Relaxed surfaces of AsCu3Te4 (P-43m)

Miller indices refer to the conventional cell with roughly a = 6.0 Å. A slab's termination, or an adsorbate's site, needn't be the most stable one. Unless it was free, the lattice is the bulk crystal's, which may come from another functional.

A (111) slab with H added as an adsorbate (As3Cu9HTe12), relaxed in RPBE with the first 16 atoms held:
25
Lattice="8.6269 0 0 4.3135 7.4712 0 0 0 22.2266" pbc="T T F"
As 8.627 4.981 5.657
Cu 2.16 1.247 6.311
Cu 6.467 1.247 6.311
Cu 4.313 4.977 6.311
Te 0 0 6.519
Te 6.477 3.74 6.77
Te 10.777 3.74 6.77
Te 8.627 7.463 6.77
As 0 0 9.402
Cu 4.313 0 9.402
Cu 2.157 3.736 9.402
Cu 6.47 3.736 9.402
Te 4.313 2.49 10.156
Te 8.627 2.61 10.325
Te 6.574 6.166 10.325
Te 10.68 6.166 10.325
As 4.313 2.49 12.904
Cu 8.627 2.387 12.957
Cu 6.381 6.277 12.957
Cu 10.873 6.277 12.957
Te 8.627 4.981 13.546
Te 2.116 1.222 13.927
Te 6.511 1.222 13.927
Te 4.313 5.028 13.927
H 8.627 4.981 15.231

A (111) slab with H added as an adsorbate (As3Cu9HTe12), relaxed in RPBE with the first 16 atoms held:
25
Lattice="8.6269 0 0 4.3135 7.4712 0 0 0 22.2266" pbc="T T F"
As 8.627 4.981 5.657
Cu 2.16 1.247 6.311
Cu 6.467 1.247 6.311
Cu 4.313 4.977 6.311
Te 0 0 6.519
Te 6.477 3.74 6.77
Te 10.777 3.74 6.77
Te 8.627 7.463 6.77
As 0 0 9.402
Cu 4.313 0 9.402
Cu 2.157 3.736 9.402
Cu 6.47 3.736 9.402
Te 4.313 2.49 10.156
Te 8.627 2.61 10.325
Te 6.574 6.166 10.325
Te 10.68 6.166 10.325
Cu 11.226 6.481 12.815
Cu 8.527 2.366 12.943
As 4.247 2.452 12.887
Cu 6.313 6.202 12.943
H 9.645 5.568 13.183
Te 2.056 1.187 13.858
Te 8.265 4.772 13.873
Te 6.426 1.223 13.999
Te 4.272 4.954 13.999
